Relaxed point defects in AlCuO2 (Pna21)

Each is one defect in a periodic cell, named by the atoms that it adds and removes. Nearby atoms may have rearranged, and its site needn't be the most stable one. Unless it was free, the lattice is the bulk crystal's, which may come from another functional.

Al in place of one O atom (Al17Cu16O31, charge +3), loosely relaxed in r2SCAN:
64
Lattice="-5.221 -6.3821 5.2725 5.221 -6.3821 5.2725 -5.221 6.3821 5.2725" pbc="T T T"
O 0.51 -2.153 2.145
Al -0.514 -0.754 2.59
O -0.385 -0.55 4.331
O -2.884 -2.648 4.355
O 2.161 -5.482 4.836
O -0.475 -4.166 4.798
O -3.1 0.989 4.833
O -3.094 -5.397 4.936
Al 0.443 -5.639 5.212
Al -4.814 -5.499 5.187
Al -4.75 0.662 5.248
Al -2.167 -3.965 5.288
Al 3.028 -3.998 5.277
Cu 0.102 -2.242 5.253
Al -2.175 2.418 5.331
Cu -4.736 -2.238 5.421
Cu -2.306 -1.028 5.403
Cu -4.769 4.459 5.469
O -5.129 -5.773 6.919
O 0.265 -5.873 6.961
O 2.904 -3.784 7.03
O -5.03 0.553 6.964
O -2.296 -3.742 7.059
O -2.336 2.72 7.053
O 0.533 -8.795 7.365
O 3.017 -7.347 7.414
O -4.726 -2.248 7.422
O 0.481 -2.199 7.431
O -2.134 -0.877 7.422
O -7.386 -1.044 7.526
Al -0.306 -7.329 7.742
Cu -0.145 -4.057 7.681
O -2.09 -7.206 7.822
Al -0.424 -0.709 7.805
Al 2.207 -8.852 7.893
Cu -3.512 -5.084 7.855
Al -3.022 -2.341 7.879
Al -5.656 -0.82 7.872
Al -3.044 -8.731 7.977
Cu -2.876 1.039 8.043
Cu 2.135 -5.417 8.077
Cu -5.75 -4.08 8.093
Cu -5.413 2.153 8.056
Al -1.969 -6.084 9.358
O -0.278 -7.008 9.53
O -2.869 -2.525 9.628
O -5.499 -0.604 9.612
O -0.246 -0.501 9.555
O -2.981 -9.033 9.72
O -8.18 -2.623 9.741
O -0.87 -4.651 9.852
O -0.508 -10.438 10.034
O -5.709 -4.113 10.091
Cu -7.662 -0.804 10.237
Al -4.753 -5.587 10.378
Al -1.705 -3.322 10.632
Cu -4.906 -2.206 10.611
Cu -2.045 -0.862 10.668
Cu -2.913 -7.509 10.919
O -4.943 -5.76 12.155
Cu -2.817 -5.571 12.343
O -2.177 -3.735 12.261
Al -3.086 -8.894 13.252
Cu -5.62 -4.265 13.307

Al in place of one O atom (Al17Cu16O31, charge -1), loosely relaxed in r2SCAN:
64
Lattice="-5.221 -6.3821 5.2725 5.221 -6.3821 5.2725 -5.221 6.3821 5.2725" pbc="T T T"
O 0.328 -2.227 2.236
Al -0.719 -0.863 2.711
O -2.962 -2.781 4.399
O -0.39 -0.727 4.452
O 2.178 -5.366 4.685
O -3.014 -5.539 4.796
O -0.44 -4.159 4.781
O -3.187 0.946 4.806
Al 3.182 -3.934 4.901
Al -4.773 -5.661 5.132
Al 0.521 -5.577 5.212
Cu -2.468 -0.918 5.152
Al -4.885 0.846 5.241
Al -2.199 2.346 5.231
Al -2.133 -4.071 5.258
Cu 0.615 -2.328 5.286
Cu -4.777 -2.104 5.326
Cu -5.057 4.349 5.575
Cu 3.397 -6.471 5.922
O -2.64 2.631 6.919
O 0.327 -5.86 6.96
O -2.201 -3.828 6.989
O -4.975 0.716 6.983
Al -6.088 -4.748 7.348
O 0.7 -2.45 7.34
O -4.55 -2.023 7.312
O -2.253 -7.205 7.371
O -1.923 -1.043 7.396
O -7.231 -0.919 7.419
O 0.272 -8.676 7.471
O 2.881 -7.717 7.533
Cu -3.733 -5.434 7.545
Cu -2.602 0.785 7.575
Al -3.152 -8.698 7.759
Al -2.912 -2.436 7.797
Al -0.217 -1.01 7.789
Al 1.94 -9.096 7.919
Al -0.536 -7.134 7.851
Al -5.547 -0.685 7.854
Cu 2.237 -5.698 8.007
Cu -0.253 -4.181 8.021
Cu -5.867 2.25 7.999
Cu -4.813 -3.694 8.873
O -2.813 -8.937 9.452
O -7.843 -2.694 9.472
O -3.022 -2.728 9.526
O -0.026 -0.727 9.485
O -0.336 -6.887 9.583
O -5.364 -0.551 9.597
O -0.353 -10.566 9.721
O -3.109 -5.53 9.944
O -0.553 -4.08 10.047
Al -2.28 -4.037 10.408
Al -4.759 -5.775 10.509
Cu -2.262 -7.278 10.628
Cu -7.63 -1.113 10.612
O -5.689 -4.261 10.688
Cu -5.125 -2.094 10.735
O -1.919 -9.852 11.873
O -2.519 -3.914 12.146
O -4.665 -6.091 12.23
Al -2.805 -8.839 13.02
Cu -5.526 -4.374 13.003
Cu -2.91 -5.486 13.331

Al in place of one O atom (Al17Cu16O31, charge -3), loosely relaxed in r2SCAN:
64
Lattice="-5.221 -6.3821 5.2725 5.221 -6.3821 5.2725 -5.221 6.3821 5.2725" pbc="T T T"
O 0.47 -2.048 2.138
O -2.139 -0.905 2.218
Al -0.441 -0.63 2.647
O 2.019 -3.024 4.223
O -2.838 -2.639 4.356
O -0.563 -0.455 4.404
O -3.122 0.993 4.738
O -3.185 -5.336 4.825
O -0.487 -4.347 4.789
O 2.193 -5.57 4.968
Al -4.906 -5.504 5.063
Al -2.118 -3.976 5.193
Al -2.354 2.493 5.207
Al 0.468 -5.698 5.331
Al 2.963 -4.013 5.263
Al -4.792 0.782 5.254
Cu -2.333 -0.859 5.366
Cu -4.859 4.334 5.36
Cu -4.654 -2.33 5.488
Cu -2.511 -6.815 5.807
O -5.331 -5.695 6.757
O -2.273 -3.591 6.883
O -2.593 2.475 6.934
O 2.814 -3.661 6.986
O -4.916 0.483 7.006
O 0.29 -5.873 7.071
O 0.553 -1.984 7.211
O -1.882 -7.805 7.26
O 0.608 -8.717 7.437
O -2.163 -0.88 7.421
O -4.685 -2.268 7.518
Cu -3.59 -5.197 7.671
O -7.253 -0.933 7.711
Al -0.451 -0.664 7.726
Al -3.127 -8.893 7.852
Al 2.286 -8.799 7.903
Al -0.336 -7.296 7.922
Al -2.965 -2.36 7.889
Cu 2.241 -5.409 7.987
Cu -5.814 -4.082 8.022
Al -5.559 -0.803 8.032
Cu -5.538 2.182 8.073
Cu -1.209 -4.845 8.165
Cu -3.076 0.909 8.15
Al -2.678 -6.097 9.513
O -0.267 -0.487 9.454
O 0.13 -7.12 9.629
O -8.284 -2.556 9.632
O -2.684 -2.56 9.608
O -5.301 -0.721 9.746
O -0.573 -10.405 9.987
O -5.874 -3.944 10.056
O -0.267 -4.01 10.206
Al -4.947 -5.414 10.397
Cu -4 -7.8 10.526
Al -1.993 -3.891 10.586
Cu -4.52 -2.429 10.675
Cu -1.633 -7.631 10.825
Cu -2.162 -1.04 10.762
Cu -2.963 -5.81 11.831
O -5.166 -5.583 12.183
O -2.087 -3.689 12.356
Al -3.111 -8.69 13.182
Cu -5.858 -4.041 13.232

Al in place of one O atom (Al17Cu16O31, charge -2, atomic moments summing to 0.7 μB), loosely relaxed in r2SCAN:
64
Lattice="-5.221 -6.3821 5.2725 5.221 -6.3821 5.2725 -5.221 6.3821 5.2725" pbc="T T T"
O 0.467 -2.091 2.155
O -2.137 -0.941 2.209
Al -0.448 -0.665 2.639
O 2.092 -2.943 4.272
O -2.824 -2.639 4.34
O -0.493 -0.43 4.396
O -3.118 0.986 4.742
O -3.169 -5.346 4.831
O -0.471 -4.318 4.783
O 2.187 -5.557 4.956
Al -4.888 -5.524 5.086
Al -2.11 -3.976 5.188
Al -2.357 2.492 5.21
Al 0.464 -5.684 5.333
Al 2.976 -4.021 5.284
Cu -2.33 -0.87 5.3
Al -4.785 0.764 5.256
Cu -4.883 4.291 5.376
Cu -4.664 -2.336 5.471
Cu -2.494 -6.812 5.83
O -5.277 -5.715 6.797
O -2.27 -3.567 6.872
O -2.572 2.464 6.941
O 2.809 -3.67 7.005
O -4.934 0.497 7.005
O 0.288 -5.872 7.075
O 0.553 -1.968 7.213
O -1.909 -7.784 7.321
O 0.6 -8.735 7.42
O -2.152 -0.849 7.383
O -4.687 -2.25 7.502
Cu -3.567 -5.129 7.684
O -7.26 -0.949 7.705
Al -0.448 -0.649 7.738
Al -3.123 -8.926 7.862
Al 2.277 -8.836 7.884
Al -0.324 -7.308 7.91
Al -2.966 -2.321 7.856
Cu 2.241 -5.425 7.983
Cu -5.81 -4.067 8.011
Al -5.567 -0.797 8.036
Cu -5.525 2.157 8.076
Cu -1.215 -4.832 8.151
Cu -3.053 0.91 8.158
Al -2.683 -6.136 9.478
O -0.274 -0.501 9.477
O 0.108 -7.119 9.621
O -8.325 -2.57 9.649
O -2.698 -2.534 9.577
O -5.313 -0.706 9.75
O -0.558 -10.424 10.019
O -5.884 -3.919 10.041
O -0.343 -4.076 10.146
Al -4.936 -5.358 10.411
Cu -4.023 -7.804 10.548
Al -2.051 -3.864 10.557
Cu -4.534 -2.405 10.659
Cu -2.162 -1.037 10.757
Cu -1.64 -7.607 10.858
Cu -2.959 -5.785 11.833
O -5.147 -5.573 12.188
O -2.127 -3.759 12.337
Al -3.123 -8.699 13.2
Cu -5.848 -4.054 13.267

Al in place of one Cu atom (Al17Cu15O32, charge +2), loosely relaxed in r2SCAN:
64
Lattice="-5.221 -6.3821 5.2725 5.221 -6.3821 5.2725 -5.221 6.3821 5.2725" pbc="T T T"
O 0.454 -2.269 2.135
Al -0.474 -0.83 2.59
O -2.888 -2.733 4.256
O -0.219 -0.572 4.296
O 2.131 -5.455 4.767
O -0.468 -4.143 4.802
O -3.075 0.913 4.83
O -3.036 -5.479 5.136
Al -4.786 -5.629 5.233
Al 0.433 -5.62 5.225
Al 3.046 -3.997 5.162
Al -4.789 0.794 5.245
Al -2.184 2.394 5.24
Al -2.15 -3.969 5.268
Cu 0.276 -2.182 5.342
Cu -2.34 -1.149 5.338
Cu -4.817 -2.244 5.358
Cu -4.982 4.266 5.397
O 2.871 -3.801 6.915
O 0.193 -5.796 6.966
O -4.913 0.561 6.987
O -2.324 2.719 6.963
O -4.802 -5.827 7.077
O -2.453 -3.928 7.097
O -2.081 -0.93 7.309
O 3.05 -7.354 7.436
O -4.711 -2.273 7.397
O 0.483 -2.242 7.374
O -7.304 -1.032 7.429
O 0.377 -8.624 7.455
O -2.253 -7.109 7.598
Al -3.111 -5.518 7.698
Al 2.102 -8.838 7.793
Al -3.005 -2.35 7.815
Al -0.383 -0.736 7.78
Al -3.064 -8.737 7.87
Al -0.458 -7.135 7.891
Al -5.582 -0.81 7.869
Cu -2.865 1.028 7.999
Cu 2.293 -5.392 8.085
Cu -0.087 -4.17 8.051
Cu -5.915 -3.979 8.07
Cu -5.412 2.138 8.066
O -3.207 -5.21 9.506
O -2.791 -2.479 9.532
O -0.207 -0.548 9.53
O -2.842 -8.98 9.597
O -0.287 -6.942 9.634
O -8.117 -2.672 9.583
O -5.467 -0.593 9.601
O -5.705 -4.101 10.044
O -0.487 -4.142 10.046
O -0.451 -10.553 10.076
Cu -7.736 -0.92 10.199
Al -2.207 -3.908 10.33
Al -4.771 -5.556 10.387
Cu -2.033 -7.474 10.691
Cu -4.986 -2.151 10.709
Cu -2.297 -0.982 10.707
O -4.876 -5.786 12.135
O -2.574 -3.798 12.055
Cu -2.634 -5.594 12.614
Al -3.062 -8.855 13.111
Cu -5.633 -4.261 13.281
